Relaxed point defects in SnMgGa3P5 (C2221)

Each is one defect in a periodic cell, named by the atoms that it adds and removes. Nearby atoms may have rearranged, and its site needn't be the most stable one. Unless it was free, the lattice is the bulk crystal's, which may come from another functional.

One interstitial Sn atom (Ga24Mg8P40Sn9, charge +2), loosely relaxed in r2SCAN:
81
Lattice="0 11.2089 0 0 5.6045 -11.1559 -14.0826 2.8022 5.5779" pbc="T T T"
P -3.047 9.731 -9.809
P -0.011 12.613 -9.775
P -3.073 15.399 -9.742
Sn -1.561 5.631 -8.373
Ga -4.391 8.396 -8.384
Sn -1.52 11.145 -8.416
Ga -7.043 11.2 -8.35
Ga -4.432 13.999 -8.403
Ga -6.989 16.788 -8.364
P -3.139 12.523 -7.083
P -8.348 6.954 -7.001
P -3.049 7.056 -6.96
P -5.716 9.773 -6.978
P -0.007 9.766 -6.967
P -8.393 12.594 -6.997
P -5.683 15.384 -6.945
Mg -1.651 13.815 -5.749
Ga -4.333 5.604 -5.583
Sn -12.539 8.331 -5.563
Ga -7.037 8.373 -5.617
Mg -1.505 8.384 -5.553
Ga -4.388 11.159 -5.588
Ga -7.059 14.004 -5.591
Sn -12.513 14.05 -5.574
Ga -9.665 16.791 -5.582
Ga -9.647 11.2 -5.548
Sn 0 4.179 -4.18
P -11.008 6.932 -4.166
P -5.703 6.995 -4.205
P -14.054 9.78 -4.194
P -8.286 9.818 -4.192
P -3.066 9.751 -4.189
P -11.018 12.588 -4.203
P -5.683 12.624 -4.229
P -8.358 15.406 -4.171
P -2.957 4.222 -4.132
Ga -9.631 8.38 -2.877
Mg -12.586 11.251 -2.852
Ga -7.011 5.582 -2.79
Ga -4.48 8.462 -2.796
Ga -6.991 11.237 -2.791
Sn -1.563 11.17 -2.771
Ga -9.71 14.013 -2.801
Ga -4.363 13.999 -2.792
Mg -12.566 16.771 -2.801
Sn -1.724 5.864 -2.514
P -10.827 9.994 -1.6
P -5.686 4.192 -1.385
P -0.024 4.243 -1.378
P -14.066 7.004 -1.42
P -8.382 6.976 -1.429
P -5.751 9.825 -1.356
P -8.332 12.643 -1.437
P -3.051 12.621 -1.391
P -11.035 15.427 -1.416
P -3.244 7.216 -1.194
Sn -12.344 8.629 -0.286
Mg -1.494 2.745 -0.014
Ga -7.049 2.82 -0.005
Ga -9.708 5.576 -0.016
Ga -7.1 8.396 -0.018
Ga -4.373 11.209 0.004
Ga -9.599 11.261 -0.005
Sn -12.518 13.971 -0.039
Ga -4.427 5.58 0.069
Mg -1.489 8.481 0.056
P -11.109 7.009 1.34
P -8.379 4.215 1.413
P -5.775 7.009 1.379
P -14.068 9.743 1.378
P -8.374 9.805 1.413
P -11.014 12.555 1.382
P -5.714 12.615 1.367
P -14.078 15.379 1.388
Mg -12.56 11.178 2.747
Ga -9.67 2.746 2.769
Ga -9.741 8.41 2.79
Mg -12.434 5.412 2.972
P -14.069 12.564 4.143
P -11.024 9.856 4.165
P -10.917 4.112 4.267

One interstitial Sn atom (Ga24Mg8P40Sn9, charge +3, atomic moments summing to 0.6 μB), relaxed in r2SCAN:
81
Lattice="0 11.2089 0 0 5.6045 -11.1559 -14.0826 2.8022 5.5779" pbc="T T T"
P -3.095 9.805 -9.737
P -3.068 15.399 -9.679
Ga -4.432 8.431 -8.357
Sn -1.527 11.204 -8.355
Ga -7.037 16.811 -8.358
Ga -4.485 13.905 -8.272
Sn -1.549 5.612 -8.046
P -8.374 6.997 -6.992
P -5.757 9.802 -6.956
P -0.012 9.777 -6.98
P -8.359 12.614 -6.993
P -3.131 7.096 -6.887
P -3.047 12.621 -6.943
P -5.72 15.414 -6.943
Sn -12.325 8.413 -5.578
Ga -7.096 8.415 -5.57
Mg -1.498 8.412 -5.572
Ga -9.652 11.23 -5.574
Ga -4.413 11.206 -5.61
Sn -12.527 14.018 -5.575
Ga -7.078 14.018 -5.573
Mg -1.534 14.019 -5.571
Ga -9.654 16.805 -5.575
Ga -4.415 5.615 -5.539
P -3.13 9.728 -4.257
P -3.054 4.201 -4.201
P -5.751 7.027 -4.192
P -0.008 7.049 -4.168
P -8.377 9.829 -4.153
P -11.008 12.589 -4.196
P -5.72 12.617 -4.211
P -8.358 15.429 -4.156
P -10.972 6.942 -4.134
P -14.07 9.794 -4.12
P -14.05 15.408 -4.149
Sn -1.544 11.216 -3.106
Ga -4.489 14.124 -2.871
Ga -7.042 5.623 -2.776
Sn -1.527 5.621 -2.795
Ga -9.7 8.427 -2.759
Ga -4.43 8.399 -2.783
Ga -7.041 11.229 -2.79
Ga -9.711 14.026 -2.796
Mg -12.562 16.824 -2.778
Mg -12.492 11.285 -2.747
P -3.061 12.636 -1.467
P -5.736 4.211 -1.36
P -8.386 7 -1.398
P -3.089 7.022 -1.409
P -11.036 9.835 -1.385
P -5.763 9.777 -1.388
P -8.389 12.606 -1.418
P -11.015 15.455 -1.417
P -14.027 6.972 -1.308
Sn -12.52 14.002 -0.059
Mg -1.518 3.005 0.002
Ga -9.704 5.613 0.006
Ga -4.386 5.612 0.003
Mg -1.518 8.218 0.014
Ga -7.107 8.41 0.02
Ga -9.693 11.216 0.004
Ga -4.558 11.218 0.004
Sn -1.529 11.213 0.002
Ga -7.108 14.025 -0.013
Sn -12.521 8.43 0.065
P -14.019 15.462 1.314
P -8.383 4.227 1.407
P -11.017 6.979 1.427
P -5.734 7.014 1.364
P -8.385 9.83 1.425
P -11.037 12.597 1.39
P -5.761 12.66 1.394
Ga -9.696 2.792 2.768
Mg -12.56 5.608 2.791
Ga -7.041 5.607 2.785
Ga -9.71 8.411 2.804
Mg -12.487 11.145 2.753
P -10.965 4.277 4.138
P -14.07 12.632 4.124
P -14.055 7.022 4.157
P -11.007 9.841 4.203

One interstitial Sn atom (Ga24Mg8P40Sn9, charge +1, atomic moments summing to 0.6 μB), relaxed in r2SCAN:
81
Lattice="0 11.2089 0 0 5.6045 -11.1559 -14.0826 2.8022 5.5779" pbc="T T T"
P -3.043 9.733 -9.809
P -0.001 12.628 -9.751
P -3.077 15.397 -9.743
Sn -1.552 5.621 -8.375
Ga -4.379 8.388 -8.39
Sn -1.513 11.147 -8.407
Ga -4.431 13.992 -8.395
Ga -6.985 16.782 -8.369
Ga -7.069 11.19 -8.332
P -3.114 12.541 -7.058
P -8.346 6.954 -7.009
P -3.053 7.042 -6.963
P -0.012 9.735 -6.976
P -5.702 9.77 -6.991
P -8.406 12.59 -6.987
P -5.687 15.379 -6.939
Mg -1.613 13.848 -5.72
Ga -4.329 5.592 -5.571
Sn -12.542 8.328 -5.574
Ga -7.015 8.367 -5.635
Ga -9.664 11.192 -5.552
Ga -4.376 11.153 -5.586
Sn -12.525 14.048 -5.567
Ga -7.062 13.991 -5.586
Ga -9.664 16.784 -5.591
Mg -1.514 8.362 -5.548
Sn -0.019 4.312 -4.184
P -10.999 6.928 -4.176
P -5.702 6.99 -4.203
P -3.076 9.728 -4.181
P -14.058 9.781 -4.208
P -8.267 9.807 -4.229
P -11.025 12.584 -4.197
P -5.675 12.618 -4.228
P -8.359 15.4 -4.171
P -2.955 4.253 -4.107
Ga -9.581 8.356 -2.91
Ga -7.004 5.57 -2.791
Ga -4.489 8.449 -2.769
Sn -1.541 11.144 -2.787
Mg -12.572 11.223 -2.847
Ga -6.999 11.233 -2.802
Ga -9.716 14.01 -2.797
Ga -4.339 13.999 -2.798
Mg -12.557 16.789 -2.775
Sn -1.764 5.989 -2.48
P -10.73 9.995 -1.686
P -5.685 4.176 -1.386
P -0.043 4.291 -1.38
P -14.055 7.032 -1.419
P -8.369 6.958 -1.429
P -5.768 9.828 -1.356
P -8.33 12.644 -1.44
P -3.034 12.603 -1.401
P -11.042 15.409 -1.402
P -3.332 7.227 -1.098
Sn -12.292 8.723 -0.32
Ga -7.05 2.814 -0.006
Mg -1.484 2.763 -0.037
Ga -9.719 5.577 -0.007
Ga -7.101 8.386 -0.008
Ga -9.592 11.247 -0.024
Ga -4.37 11.206 -0.004
Sn -12.538 13.944 -0.024
Ga -4.47 5.561 0.101
Mg -1.501 8.463 0.065
P -11.097 7.031 1.318
P -8.386 4.203 1.414
P -5.802 6.997 1.415
P -14.075 9.735 1.373
P -8.372 9.802 1.414
P -11.013 12.525 1.374
P -5.71 12.612 1.363
P -14.078 15.366 1.388
Mg -12.565 11.151 2.743
Ga -9.69 2.737 2.763
Ga -9.744 8.398 2.781
Mg -12.474 5.465 2.931
P -10.952 4.134 4.234
P -11.021 9.845 4.166
P -14.068 12.535 4.154

P in place of one Mg atom (Ga24Mg7P41Sn8, charge +3), relaxed in r2SCAN:
80
Lattice="0 11.2089 0 0 5.6045 -11.1559 -14.0826 2.8022 5.5779" pbc="T T T"
P -3.057 9.739 -9.84
P -3.04 15.456 -9.699
Sn -1.422 5.658 -8.399
Ga -4.395 8.484 -8.381
Sn -1.631 11.163 -8.389
Ga -4.39 14.034 -8.361
Ga -7.009 16.823 -8.365
P -8.378 6.993 -6.999
P -5.736 9.796 -6.962
P -8.388 12.619 -6.985
P -3.04 12.646 -6.972
P -2.92 7.152 -6.871
P -5.68 15.438 -6.946
P -0.212 9.629 -6.847
Ga -4.371 11.207 -5.665
Sn -12.511 8.407 -5.582
Ga -7.093 8.405 -5.577
P -1.569 8.414 -5.58
Ga -9.706 11.216 -5.559
Sn -12.556 14.014 -5.58
Ga -7.052 14.014 -5.579
Mg -1.494 14.013 -5.578
Ga -9.707 16.805 -5.6
Ga -4.371 5.603 -5.495
P -0.217 7.187 -4.318
P -2.928 9.659 -4.283
P -14.065 9.88 -4.265
P -3.044 4.165 -4.184
P -11.034 6.958 -4.176
P -5.735 7.013 -4.194
P -8.378 9.821 -4.16
P -11.072 12.58 -4.156
P -5.679 12.585 -4.218
P -8.389 15.405 -4.174
P -14.075 15.338 -4.079
Ga -7.041 5.569 -2.787
Sn -1.633 5.65 -2.77
Ga -4.4 8.331 -2.771
Ga -9.714 8.388 -2.802
Mg -12.597 11.172 -2.779
Ga -7.008 11.202 -2.794
Sn -1.418 11.152 -2.766
Ga -9.719 13.992 -2.786
Ga -4.389 13.983 -2.797
Mg -12.563 16.807 -2.768
P -3.032 12.564 -1.463
P -5.703 4.175 -1.385
P -14.078 7.02 -1.389
P -8.386 6.974 -1.422
P -5.679 9.8 -1.397
P -11.001 9.876 -1.425
P -8.345 12.6 -1.412
P -11.068 15.388 -1.395
P -3.056 7.075 -1.317
Mg -1.495 2.814 -0.136
Sn -12.536 8.456 -0.082
Ga -7.059 2.816 0.016
Ga -9.731 5.603 0.002
Ga -4.403 5.605 -0.001
Ga -7.06 8.391 -0.018
Ga -9.648 11.209 -0.002
Ga -4.345 11.212 -0.002
Mg -1.497 8.395 0.136
Sn -12.537 13.966 0.078
P -8.385 4.232 1.418
P -11.069 7.033 1.393
P -5.706 7.031 1.382
P -8.345 9.819 1.409
P -11.004 12.544 1.417
P -5.675 12.622 1.396
P -14.075 15.402 1.386
Ga -9.715 2.82 2.799
Mg -12.564 5.616 2.767
Ga -7.042 5.634 2.788
Ga -9.719 8.43 2.787
Mg -12.6 11.248 2.773
P -14.077 7.084 4.077
P -11.032 4.252 4.168
P -11.074 9.844 4.15
P -14.068 12.537 4.261

P in place of one Mg atom (Ga24Mg7P41Sn8, charge +1), loosely relaxed in r2SCAN:
80
Lattice="0 11.2089 0 0 5.6045 -11.1559 -14.0826 2.8022 5.5779" pbc="T T T"
P -3.066 9.785 -9.835
P -0.012 12.515 -9.678
P -2.981 15.493 -9.661
Ga -4.394 8.502 -8.382
Ga -4.384 14.086 -8.373
Ga -7.008 16.831 -8.369
Sn -1.383 5.699 -8.261
Sn -1.635 11.163 -8.331
P -8.382 6.989 -6.997
P -5.743 9.84 -6.971
P -8.371 12.613 -6.965
P -3.075 12.697 -6.976
P -2.971 7.241 -6.856
P -5.689 15.465 -6.933
P -0.3 9.59 -6.801
Sn -12.561 8.377 -5.602
Ga -7.086 8.423 -5.597
Ga -4.484 11.355 -5.649
Sn -12.567 13.964 -5.57
Mg -1.488 14.037 -5.596
Ga -7.092 14.068 -5.569
Ga -9.74 16.81 -5.612
Ga -4.348 5.656 -5.516
Ga -9.712 11.203 -5.544
P -1.725 8.484 -5.412
P -3.168 9.87 -4.344
P -3.017 4.214 -4.194
P -11.051 6.959 -4.187
P -5.739 7.034 -4.201
P -8.36 9.818 -4.158
P -14.071 9.871 -4.244
P -0.013 12.597 -4.192
P -5.749 12.691 -4.193
P -8.427 15.436 -4.17
P -11.091 12.533 -4.114
Sn -1.462 5.722 -2.903
Ga -7.037 5.586 -2.801
Ga -9.713 8.388 -2.808
Ga -4.404 8.414 -2.811
Ga -7.007 11.222 -2.785
Sn -1.51 11.152 -2.816
Ga -9.729 13.977 -2.785
Ga -4.366 14.037 -2.804
Mg -12.56 16.763 -2.797
Mg -12.631 11.118 -2.676
P -5.694 4.202 -1.391
P -13.994 6.973 -1.378
P -8.382 6.96 -1.428
P -3.003 7.103 -1.428
P -0.006 9.709 -1.409
P -10.994 9.783 -1.385
P -5.68 9.823 -1.372
P -8.354 12.594 -1.4
P -3.033 12.605 -1.448
P -11.082 15.348 -1.385
Mg -1.501 2.833 -0.099
Ga -4.358 5.657 -0.054
Ga -7.019 2.79 0.005
Ga -9.654 5.501 -0.016
Ga -7.071 8.402 -0.022
Ga -9.673 11.184 -0.004
Ga -4.305 11.221 0.022
Sn -12.385 8.281 0.078
Mg -1.499 8.408 0.113
Sn -12.602 13.913 0.068
P -14.075 9.841 1.053
P -8.334 4.17 1.411
P -10.9 6.843 1.439
P -5.689 7.059 1.362
P -8.351 9.815 1.422
P -11.024 12.527 1.425
P -5.66 12.621 1.395
Mg -12.636 11.109 2.689
Ga -9.721 2.798 2.79
Mg -12.557 5.578 2.776
Ga -7.036 5.639 2.762
Ga -9.702 8.389 2.798
P -14.079 7.048 4.075
P -11.032 4.22 4.186
P -11.079 9.806 4.157

P in place of one Mg atom (Ga24Mg7P41Sn8, charge +2, atomic moments summing to 0.5 μB), relaxed in r2SCAN:
80
Lattice="0 11.2089 0 0 5.6045 -11.1559 -14.0826 2.8022 5.5779" pbc="T T T"
P -3.064 9.762 -9.836
P 0 12.531 -9.672
P -3.014 15.47 -9.686
Ga -4.399 8.489 -8.385
Sn -1.633 11.169 -8.366
Ga -4.389 14.06 -8.368
Ga -7.009 16.828 -8.368
Sn -1.407 5.673 -8.342
P -8.38 6.991 -6.998
P -5.738 9.817 -6.968
P -8.379 12.616 -6.973
P -3.059 12.672 -6.975
P -2.952 7.188 -6.876
P -5.684 15.453 -6.941
P -0.257 9.615 -6.829
Ga -4.426 11.278 -5.655
Sn -12.534 8.391 -5.59
Ga -7.09 8.416 -5.589
Ga -9.706 11.207 -5.551
Sn -12.56 13.989 -5.575
Ga -7.065 14.038 -5.575
Mg -1.492 14.026 -5.589
Ga -9.716 16.803 -5.603
Ga -4.362 5.63 -5.503
P -1.648 8.441 -5.516
P -0.096 7.112 -4.399
P -3.054 9.772 -4.315
P -14.066 9.876 -4.255
P -3.03 4.19 -4.189
P -11.039 6.956 -4.181
P -5.741 7.024 -4.198
P -8.369 9.817 -4.156
P -5.713 12.637 -4.204
P -0.003 12.596 -4.195
P -8.402 15.416 -4.17
P -11.08 12.555 -4.136
Ga -7.039 5.577 -2.793
Sn -1.548 5.684 -2.831
Ga -9.716 8.387 -2.8
Ga -4.398 8.368 -2.796
Ga -7.006 11.209 -2.789
Sn -1.47 11.157 -2.791
Ga -9.725 13.984 -2.786
Ga -4.381 14.015 -2.8
Mg -12.563 16.79 -2.779
Mg -12.612 11.147 -2.729
P -3.037 12.59 -1.453
P -5.7 4.19 -1.385
P -14.038 7.006 -1.38
P -8.384 6.966 -1.423
P -3.029 7.087 -1.373
P -10.999 9.831 -1.4
P -5.677 9.804 -1.387
P -8.349 12.597 -1.409
P -11.072 15.373 -1.391
Mg -1.501 2.822 -0.114
Ga -7.045 2.805 0.01
Ga -9.695 5.557 0
Ga -4.379 5.63 -0.027
Sn -12.466 8.377 0.009
Ga -7.065 8.396 -0.019
Ga -9.659 11.2 -0.001
Ga -4.327 11.214 0.005
Mg -1.497 8.405 0.119
Sn -12.565 13.941 0.07
P -8.359 4.206 1.415
P -10.987 6.937 1.418
P -5.698 7.041 1.373
P -8.348 9.817 1.416
P -11.012 12.536 1.424
P -5.671 12.621 1.39
Mg -12.612 11.181 2.743
Ga -9.715 2.812 2.795
Mg -12.561 5.593 2.773
Ga -7.039 5.637 2.779
Ga -9.709 8.405 2.792
P -14.078 7.061 4.08
P -11.031 4.234 4.178
P -11.07 9.822 4.156
P -14.079 12.532 4.211

P in place of one Ga atom (Ga23Mg8P41Sn8, charge +2), loosely relaxed in r2SCAN:
80
Lattice="0 11.2089 0 0 5.6045 -11.1559 -14.0826 2.8022 5.5779" pbc="T T T"
P -3.063 9.785 -9.771
P -3.03 15.38 -9.772
P -0.004 12.634 -9.748
Sn -1.521 5.612 -8.365
Ga -4.379 8.419 -8.36
Ga -7.011 11.225 -8.366
Sn -1.554 11.225 -8.376
Ga -4.378 14.018 -8.373
Ga -6.993 16.863 -8.349
P -8.372 6.983 -6.969
P -3.055 7.03 -6.971
P -5.715 9.805 -6.956
P -0.038 9.77 -6.999
P -8.379 12.623 -7.02
P -3.052 12.657 -6.953
P -5.726 15.39 -6.964
Ga -4.364 5.6 -5.587
Sn -12.563 8.403 -5.579
Ga -7.046 8.406 -5.578
Mg -1.54 8.406 -5.574
Ga -9.702 11.21 -5.62
Ga -4.367 11.212 -5.572
Sn -12.599 14.007 -5.579
Ga -7.081 14.01 -5.577
Mg -1.473 14.009 -5.574
Ga -9.706 16.819 -5.531
P -3.056 4.153 -4.202
P -5.711 7.006 -4.203
P -0.031 7.044 -4.157
P -14.048 9.821 -4.158
P -8.366 9.834 -4.192
P -3.058 9.786 -4.186
P -11.047 12.568 -4.211
P -5.731 12.625 -4.19
P -11.04 7.012 -4.141
P -8.381 15.401 -4.141
Ga -7.011 5.588 -2.794
Sn -1.55 5.586 -2.787
Ga -9.655 8.417 -2.806
Ga -4.374 8.392 -2.799
Mg -12.564 11.245 -2.787
Ga -7.001 11.16 -2.796
Sn -1.518 11.197 -2.79
Ga -9.781 13.997 -2.802
Ga -4.383 14.003 -2.785
Mg -12.576 16.819 -2.78
P -5.724 4.175 -1.374
P -0.011 4.171 -1.409
P -14.049 7.03 -1.385
P -8.376 6.982 -1.418
P -3.06 7.022 -1.39
P -5.689 9.795 -1.38
P -3.028 12.643 -1.389
P -11.039 15.427 -1.396
P -10.959 9.925 -1.316
P -8.424 12.523 -1.342
Ga -7.059 8.405 -0.056
Sn -12.584 13.981 -0.064
Mg -1.497 2.8 0.027
Ga -9.701 5.6 0.005
Ga -4.378 5.607 0.004
Mg -1.498 8.399 -0.022
P -9.678 11.193 -0.005
Ga -4.33 11.208 -0.004
Ga -7.049 2.807 0.052
Sn -12.586 8.43 0.073
P -10.943 12.476 1.304
P -8.373 4.218 1.421
P -11.038 6.985 1.402
P -5.732 7.043 1.37
P -8.417 9.898 1.358
P -5.69 12.619 1.376
P -14.045 15.384 1.386
Ga -9.667 2.794 2.808
Mg -12.576 5.595 2.784
Ga -9.785 8.426 2.808
Mg -12.558 11.172 2.789
P -11.039 4.203 4.15
P -11.047 9.853 4.218
P -14.053 12.586 4.16

P in place of one Ga atom (Ga23Mg8P41Sn8, charge +1, atomic moments summing to 0.5 μB), loosely relaxed in r2SCAN:
80
Lattice="0 11.2089 0 0 5.6045 -11.1559 -14.0826 2.8022 5.5779" pbc="T T T"
P -3.058 9.774 -9.775
P -3.036 15.383 -9.773
P -0.008 12.633 -9.749
Sn -1.517 5.612 -8.367
Ga -4.392 8.408 -8.372
Ga -7.009 11.208 -8.361
Sn -1.547 11.214 -8.375
Ga -4.381 14.017 -8.371
Ga -7.024 16.813 -8.365
P -8.372 6.989 -6.992
P -3.059 7.031 -6.977
P -5.709 9.796 -6.951
P -0.034 9.774 -6.989
P -8.365 12.572 -6.97
P -3.048 12.651 -6.961
P -5.72 15.395 -6.961
Ga -4.363 5.599 -5.585
Sn -12.559 8.407 -5.575
Ga -7.058 8.404 -5.579
Mg -1.542 8.405 -5.576
Ga -9.7 11.179 -5.594
Ga -4.363 11.214 -5.575
Sn -12.589 14.015 -5.58
Ga -7.071 14.011 -5.575
Mg -1.483 14.017 -5.581
Ga -9.701 16.836 -5.561
P -3.053 4.161 -4.198
P -5.709 7.012 -4.207
P -0.023 7.049 -4.162
P -14.045 9.833 -4.155
P -8.369 9.818 -4.168
P -3.061 9.784 -4.182
P -11.044 12.576 -4.213
P -5.72 12.624 -4.193
P -8.371 15.442 -4.178
P -11.031 7.011 -4.145
Ga -9.764 14.048 -2.853
Ga -7.011 5.599 -2.794
Sn -1.541 5.594 -2.789
Ga -9.67 8.423 -2.77
Ga -4.394 8.407 -2.789
Mg -12.546 11.246 -2.77
Ga -7.021 11.194 -2.79
Sn -1.52 11.202 -2.789
Ga -4.382 14.004 -2.785
Mg -12.579 16.829 -2.784
P -8.431 12.63 -1.463
P -5.723 4.177 -1.377
P -0.012 4.181 -1.402
P -14.049 7.035 -1.38
P -8.37 6.982 -1.405
P -3.06 7.029 -1.393
P -5.72 9.797 -1.366
P -3.038 12.635 -1.384
P -11.04 15.444 -1.409
P -10.955 9.935 -1.303
Sn -12.581 14 -0.06
Mg -1.496 2.793 0.018
Ga -9.702 5.599 0.002
Ga -4.369 5.599 -0.002
Ga -7.066 8.393 -0.001
Mg -1.502 8.404 -0.019
P -9.623 11.222 0.002
Ga -4.357 11.208 0.002
Ga -7.081 14.007 0.009
Sn -12.557 8.44 0.068
P -10.981 12.504 1.286
P -8.374 4.217 1.413
P -11.038 6.97 1.411
P -5.711 7.017 1.378
P -5.724 12.614 1.369
P -14.065 15.405 1.389
P -8.406 9.756 1.467
Ga -9.686 2.777 2.77
Mg -12.581 5.593 2.791
Mg -12.542 11.185 2.78
Ga -9.75 8.356 2.856
P -11.033 4.196 4.145
P -11.035 9.838 4.205
P -14.054 12.587 4.163

Mg in place of one P atom (Ga24Mg9P39Sn8, charge +1), loosely relaxed in r2SCAN:
80
Lattice="0 11.2089 0 0 5.6045 -11.1559 -14.0826 2.8022 5.5779" pbc="T T T"
Mg -1.17 7.787 -10.661
P -2.984 9.659 -9.718
P -3.025 15.364 -9.677
Sn -1.567 5.894 -8.496
Sn -1.452 11.158 -8.362
Ga -4.404 8.329 -8.279
Ga -7.016 11.167 -8.317
Ga -4.333 13.987 -8.295
Ga -6.986 16.751 -8.325
P -0.032 4.383 -7.085
P -8.348 6.935 -6.979
P -8.348 12.599 -6.983
P -5.694 9.768 -6.916
P -2.993 12.564 -6.944
P -5.672 15.355 -6.888
P -3.099 7.006 -6.839
Mg -1.439 14.063 -5.682
Ga -7.05 8.355 -5.552
Mg -1.484 8.383 -5.564
Ga -9.637 11.176 -5.606
Ga -7.059 13.993 -5.557
Ga -4.362 5.565 -5.492
Ga -4.297 11.136 -5.547
Sn -12.538 13.943 -5.532
Ga -9.698 16.79 -5.544
Sn -12.47 8.793 -5.336
P -11.029 7.004 -4.194
P -10.999 12.506 -4.174
P -5.702 12.542 -4.209
P -14.044 15.403 -4.169
P -2.966 4.129 -4.125
P -5.695 6.981 -4.143
P -2.98 9.747 -4.109
P -8.344 9.774 -4.15
P -8.355 15.392 -4.13
Mg -12.545 10.925 -3.02
Sn -1.341 5.665 -2.865
Ga -9.678 8.332 -2.779
Ga -6.998 11.137 -2.756
Sn -1.416 11.213 -2.783
Ga -4.415 13.886 -2.821
Ga -9.711 13.972 -2.778
Mg -12.573 16.876 -2.775
Ga -6.998 5.572 -2.749
Ga -4.342 8.346 -2.741
P -14.016 12.399 -1.535
P -8.354 6.938 -1.367
P -10.984 9.808 -1.429
P -8.344 12.566 -1.403
P -11.038 15.414 -1.418
P -0.07 4.009 -1.265
P -5.648 4.148 -1.33
P -2.949 6.966 -1.338
P -5.669 9.748 -1.336
P -2.966 12.598 -1.313
Mg -2.731 3.954 -1.103
Sn -12.516 13.886 -0.081
Ga -9.701 5.546 0.032
Sn -12.5 8.405 -0.026
Ga -7.06 8.372 0.021
Ga -9.672 11.178 0.008
Ga -7.035 13.955 0.031
Mg -1.454 8.468 0.052
Ga -4.343 11.131 0.079
Ga -4.398 5.642 0.155
P -14.042 15.376 1.265
P -8.327 4.179 1.418
P -11.054 6.943 1.415
P -8.357 9.782 1.431
P -13.921 9.918 1.442
P -11.011 12.535 1.41
P -5.692 12.569 1.41
P -5.713 7.021 1.461
Ga -9.666 2.758 2.782
Mg -12.573 5.508 2.785
Ga -9.725 8.378 2.793
Mg -12.535 11.359 3.004
P -10.929 4.217 4.124
P -11.034 9.784 4.211
P -14.005 12.827 4.409

Mg in place of one P atom (Ga24Mg9P39Sn8, charge +3), loosely relaxed in r2SCAN:
80
Lattice="0 11.2089 0 0 5.6045 -11.1559 -14.0826 2.8022 5.5779" pbc="T T T"
P -2.979 9.665 -9.727
P -2.99 15.41 -9.712
Sn -1.474 5.79 -8.431
Sn -1.461 11.17 -8.364
Ga -4.4 8.342 -8.315
Ga -6.998 11.183 -8.317
Ga -4.315 14.015 -8.298
Ga -6.998 16.768 -8.33
P -8.366 6.954 -6.962
P -8.35 12.593 -6.97
P -3.001 12.574 -6.959
P -3.047 7.037 -6.897
P -5.685 9.768 -6.926
P -5.667 15.381 -6.903
Mg -1.465 14.029 -5.656
Ga -7.042 8.365 -5.558
Ga -9.632 11.19 -5.56
Ga -4.312 11.152 -5.566
Ga -7.057 14.009 -5.567
Ga -9.693 16.765 -5.564
Ga -4.331 5.568 -5.52
Mg -1.492 8.402 -5.542
Sn -12.434 8.472 -5.54
Sn -12.549 13.947 -5.535
P -5.677 6.991 -4.17
P -11.019 12.512 -4.17
P -5.714 12.549 -4.217
P -14.047 15.402 -4.168
P -2.971 4.128 -4.131
P -11.021 6.972 -4.117
P -8.333 9.778 -4.144
P -3.013 9.757 -4.129
P -8.361 15.396 -4.12
Sn -1.352 5.663 -2.872
Ga -6.983 5.581 -2.763
Ga -9.648 8.356 -2.762
Mg -12.519 11.068 -2.836
Sn -1.453 11.233 -2.838
Ga -4.432 13.89 -2.835
Ga -9.71 13.966 -2.761
Ga -4.353 8.356 -2.746
Ga -6.995 11.148 -2.747
Mg -12.573 16.802 -2.74
P -14.076 7.127 -1.458
P -14.047 12.464 -1.461
P -8.334 6.941 -1.368
P -2.97 6.956 -1.359
P -10.975 9.785 -1.4
P -8.347 12.564 -1.398
P -11.015 15.405 -1.398
P -0.079 4.023 -1.261
P -5.663 4.143 -1.33
P -5.665 9.755 -1.338
P -2.959 12.605 -1.314
Mg -2.779 3.975 -1.131
Ga -9.689 5.555 0.03
Sn -12.48 8.391 0.009
Ga -7.057 8.391 0.022
Mg -1.489 8.402 0.048
Ga -9.667 11.185 0.02
Sn -12.509 13.919 -0.049
Ga -7.055 13.957 0.042
Ga -4.42 5.654 0.133
Ga -4.353 11.159 0.062
Mg -1.191 2.246 0.445
P -14.029 15.403 1.291
P -8.339 4.198 1.439
P -11.034 6.932 1.431
P -8.36 9.786 1.443
P -13.938 9.898 1.42
P -11.014 12.542 1.417
P -5.699 12.579 1.408
P -5.7 7.047 1.457
Ga -9.674 2.749 2.781
Mg -12.589 5.55 2.797
Ga -9.714 8.371 2.797
Mg -12.513 11.291 2.944
P -10.962 4.254 4.164
P -11.034 9.773 4.215
P -14.076 12.719 4.313
